Relaxed crystal structures

La2ZnTiO6 (P21/c), relaxed in r2SCAN:
{"group": "P2_1/c", "cell": {"a": 8.011, "b": 5.54, "c": 5.592, "beta": 89.5}, "sites": [["La", "4e", 0.2327, 0.9901, 0.0375], ["Zn", "2c", 0, 0, 0.5], ["Ti", "2d", 0.5, 0, 0.5], ["O", "4e", 0.2685, 0.0798, 0.4869], ["O", "4e", 0.0379, 0.7006, 0.3004], ["O", "4e", 0.4543, 0.7258, 0.2757]]}
